Relaxed crystal structures

CsRu4Si2As2 (P4/mmm), relaxed in r2SCAN:
{"group": "P4/mmm", "cell": {"a": 4.068, "c": 10.348}, "sites": [["Cs", "1d", 0.5, 0.5, 0.5], ["Ru", "4i", 0, 0.5, 0.137], ["Si", "1a", 0, 0, 0], ["Si", "1c", 0.5, 0.5, 0], ["As", "2g", 0, 0, 0.279]]}

CsRu8Si6As2 (P4/mmm), relaxed in r2SCAN:
{"group": "P4/mmm", "cell": {"a": 4.102, "c": 16.101}, "sites": [["Cs", "1d", 0.5, 0.5, 0.5], ["Ru", "4i", 0, 0.5, 0.0894], ["Ru", "4i", 0, 0.5, 0.268], ["Si", "1a", 0, 0, 0], ["Si", "1c", 0.5, 0.5, 0], ["Si", "2g", 0, 0, 0.1795], ["Si", "2h", 0.5, 0.5, 0.1907], ["As", "2g", 0, 0, 0.3587]]}

NaCo2Si4 (R-3m), relaxed in r2SCAN:
{"group": "R-3m", "cell": {"a": 3.783, "c": 54.624}, "sites": [["Co", "6c", 0, 0, 0.3613], ["Co", "6c", 0, 0, 0.0838], ["Si", "6c", 0, 0, 0.6809], ["Si", "6c", 0, 0, 0.0415], ["Si", "6c", 0, 0, 0.403], ["Si", "6c", 0, 0, 0.761], ["Na", "6c", 0, 0, 0.1366]]}

KCo4Si8 (P-3m1), relaxed in r2SCAN:
{"group": "P-3m1", "cell": {"a": 3.788, "c": 15.839}, "sites": [["K", "1b", 0, 0, 0.5], ["Co", "2d", "1/3", "2/3", 0.0964], ["Co", "2c", 0, 0, 0.2892], ["Si", "2d", "2/3", "1/3", 0.0489], ["Si", "2c", 0, 0, 0.1438], ["Si", "2d", "1/3", "2/3", 0.2404], ["Si", "2d", "2/3", "1/3", 0.3259]]}

CsOs8Si6As2 (P4/mmm), relaxed in r2SCAN:
{"group": "P4/mmm", "cell": {"a": 4.124, "c": 16.315}, "sites": [["Cs", "1d", 0.5, 0.5, 0.5], ["Os", "4i", 0, 0.5, 0.089], ["Os", "4i", 0, 0.5, 0.2661], ["Si", "1a", 0, 0, 0], ["Si", "1c", 0.5, 0.5, 0], ["Si", "2g", 0, 0, 0.1792], ["Si", "2h", 0.5, 0.5, 0.1891], ["As", "2g", 0, 0, 0.3604]]}

CsOs12Si10As2 (P4/mmm), relaxed in r2SCAN:
{"group": "P4/mmm", "cell": {"a": 4.132, "c": 22.166}, "sites": [["Cs", "1d", 0.5, 0.5, 0.5], ["Os", "4i", 0, 0.5, 0.066], ["Os", "4i", 0, 0.5, 0.1978], ["Os", "4i", 0, 0.5, 0.3288], ["Si", "1a", 0, 0, 0], ["Si", "1c", 0.5, 0.5, 0], ["Si", "2g", 0, 0, 0.1332], ["Si", "2h", 0.5, 0.5, 0.1342], ["Si", "2g", 0, 0, 0.2651], ["Si", "2h", 0.5, 0.5, 0.273], ["As", "2g", 0, 0, 0.3979]]}

CsOs12Si10Sb2 (P4/mmm), relaxed in r2SCAN:
{"group": "P4/mmm", "cell": {"a": 4.144, "c": 23.129}, "sites": [["Cs", "1d", 0.5, 0.5, 0.5], ["Os", "4i", 0, 0.5, 0.0631], ["Os", "4i", 0, 0.5, 0.1892], ["Os", "4i", 0, 0.5, 0.314], ["Si", "1a", 0, 0, 0], ["Si", "1c", 0.5, 0.5, 0], ["Si", "2g", 0, 0, 0.1278], ["Si", "2h", 0.5, 0.5, 0.1285], ["Si", "2g", 0, 0, 0.2549], ["Si", "2h", 0.5, 0.5, 0.2613], ["Sb", "2g", 0, 0, 0.391]]}

CsRe12Si10Sb2 (P4/mmm), relaxed in r2SCAN:
{"group": "P4/mmm", "cell": {"a": 4.188, "c": 23.325}, "sites": [["Cs", "1d", 0.5, 0.5, 0.5], ["Re", "4i", 0, 0.5, 0.0636], ["Re", "4i", 0, 0.5, 0.1916], ["Re", "4i", 0, 0.5, 0.3139], ["Si", "1a", 0, 0, 0], ["Si", "1c", 0.5, 0.5, 0], ["Si", "2g", 0, 0, 0.1267], ["Si", "2h", 0.5, 0.5, 0.1275], ["Si", "2g", 0, 0, 0.2525], ["Si", "2h", 0.5, 0.5, 0.2577], ["Sb", "2g", 0, 0, 0.3923]]}

CsOs16Si14Sb2 (P4/mmm), relaxed in r2SCAN:
{"group": "P4/mmm", "cell": {"a": 4.147, "c": 28.993}, "sites": [["Cs", "1d", 0.5, 0.5, 0.5], ["Os", "4i", 0, 0.5, 0.0505], ["Os", "4i", 0, 0.5, 0.1515], ["Os", "4i", 0, 0.5, 0.252], ["Os", "4i", 0, 0.5, 0.3516], ["Si", "1a", 0, 0, 0], ["Si", "1c", 0.5, 0.5, 0], ["Si", "2g", 0, 0, 0.1017], ["Si", "2h", 0.5, 0.5, 0.1019], ["Si", "2g", 0, 0, 0.2034], ["Si", "2h", 0.5, 0.5, 0.204], ["Si", "2g", 0, 0, 0.3047], ["Si", "2h", 0.5, 0.5, 0.3098], ["Sb", "2g", 0, 0, 0.413]]}

CsOs16Si14Sb2 (Pmn21), relaxed in r2SCAN:
{"group": "Pmn2_1", "cell": {"a": 47.531, "b": 4.849, "c": 4.654}, "sites": [["Cs", "2a", 0, 0.2307, 0.6328], ["Sb", "4b", 0.0499, 0.6774, 0.1498], ["Os", "4b", 0.0672, 0.8776, 0.6512], ["Os", "4b", 0.0868, 0.3649, 0.8628], ["Os", "4b", 0.1139, 0.6254, 0.3674], ["Os", "4b", 0.1371, 0.1303, 0.1315], ["Os", "4b", 0.1633, 0.872, 0.631], ["Os", "4b", 0.187, 0.3734, 0.869], ["Os", "4b", 0.2131, 0.6267, 0.3691], ["Os", "4b", 0.2369, 0.1266, 0.1269], ["Si", "4b", 0.0894, 0.1811, 0.3352], ["Si", "4b", 0.1114, 0.8152, 0.8493], ["Si", "4b", 0.1405, 0.3228, 0.6578], ["Si", "4b", 0.1594, 0.6735, 0.1586], ["Si", "4b", 0.1908, 0.1729, 0.3387], ["Si", "4b", 0.2092, 0.8272, 0.8392], ["Si", "4b", 0.2409, 0.3276, 0.6576]]}

CsOs16Si14Sb2 (I4/mmm), relaxed in r2SCAN:
{"group": "I4/mmm", "cell": {"a": 4.147, "c": 57.966}, "sites": [["Cs", "2a", 0, 0, 0], ["Sb", "4e", 0, 0, 0.4565], ["Os", "8g", 0, 0.5, 0.0741], ["Os", "8g", 0, 0.5, 0.124], ["Os", "8g", 0, 0.5, 0.1743], ["Os", "8g", 0, 0.5, 0.2247], ["Si", "4e", 0, 0, 0.0952], ["Si", "4e", 0, 0, 0.1479], ["Si", "4e", 0, 0, 0.199], ["Si", "4e", 0, 0, 0.25], ["Si", "4e", 0, 0, 0.3009], ["Si", "4e", 0, 0, 0.3518], ["Si", "4e", 0, 0, 0.4023]]}
